Relaxed point defects in WB (Cmcm)

Each is one defect in a periodic cell, named by the atoms that it adds and removes. Nearby atoms may have rearranged, and its site needn't be the most stable one. Unless it was free, the lattice is the bulk crystal's, which may come from another functional.

Pd in place of one W atom (B36PdW35), relaxed in r2SCAN:
72
Lattice="-9.4835 0 0 -3.1612 8.4557 3.0962 3.1612 0 -9.2886" pbc="T T T"
Pd -6.328 1.215 -8.504
W -3.119 1.207 -8.511
W -0.042 1.207 -8.515
B -4.726 0.534 -6.962
B -1.577 0.502 -6.952
B 1.566 0.531 -6.958
W -4.729 3.015 -6.961
W -1.578 3.012 -6.957
W 1.562 3.016 -6.956
B -6.319 4.734 -6.97
B -3.165 4.747 -6.968
B 0.002 4.754 -6.962
W -6.322 1.232 -5.386
W -3.151 1.219 -5.412
W -0.009 1.21 -5.397
B -6.325 3.704 -5.425
B -3.17 3.708 -5.429
B 0.009 3.721 -5.424
W -7.894 5.47 -5.421
W -4.744 5.452 -5.413
W -1.588 5.46 -5.423
B -7.89 7.941 -5.418
B -4.743 7.908 -5.419
B -1.594 7.937 -5.419
B -7.9 0.509 -3.872
B -4.733 0.515 -3.877
B -1.589 0.512 -3.864
W -7.905 3.018 -3.872
W -4.739 3.014 -3.878
W -1.582 3.017 -3.865
B -6.322 4.748 -3.871
B -3.162 4.742 -3.873
B 0.001 4.756 -3.878
W -9.48 7.239 -3.862
W -6.324 7.224 -3.85
W -3.158 7.224 -3.85
W 0 1.225 -2.365
W -6.313 1.211 -2.345
W -3.17 1.217 -2.331
B -9.484 3.706 -2.317
B -6.333 3.701 -2.314
B -3.15 3.702 -2.312
W -4.74 5.444 -2.325
W -7.908 5.453 -2.324
W -1.581 5.454 -2.326
B -7.905 7.95 -2.324
B -4.739 7.927 -2.314
B -1.58 7.946 -2.324
B -7.89 0.536 -0.781
B -4.743 0.506 -0.788
B -1.592 0.53 -0.781
W -7.892 3.015 -0.778
W -4.742 3.01 -0.782
W -1.589 3.019 -0.778
B -9.484 4.737 -0.769
B -6.322 4.741 -0.773
B -3.159 4.742 -0.773
W -9.483 7.225 -0.781
W -6.321 7.229 -0.775
W -3.163 7.223 -0.764
B -9.485 3.733 0.776
B -6.32 3.693 0.772
B -3.163 3.697 0.776
W -4.739 5.449 0.774
W -11.072 5.457 0.776
W -7.898 5.457 0.778
B -11.064 7.947 0.776
B -7.905 7.93 0.765
B -4.741 7.946 0.777
W -9.484 7.225 2.299
W -6.322 7.225 2.302
W -3.162 7.243 2.318
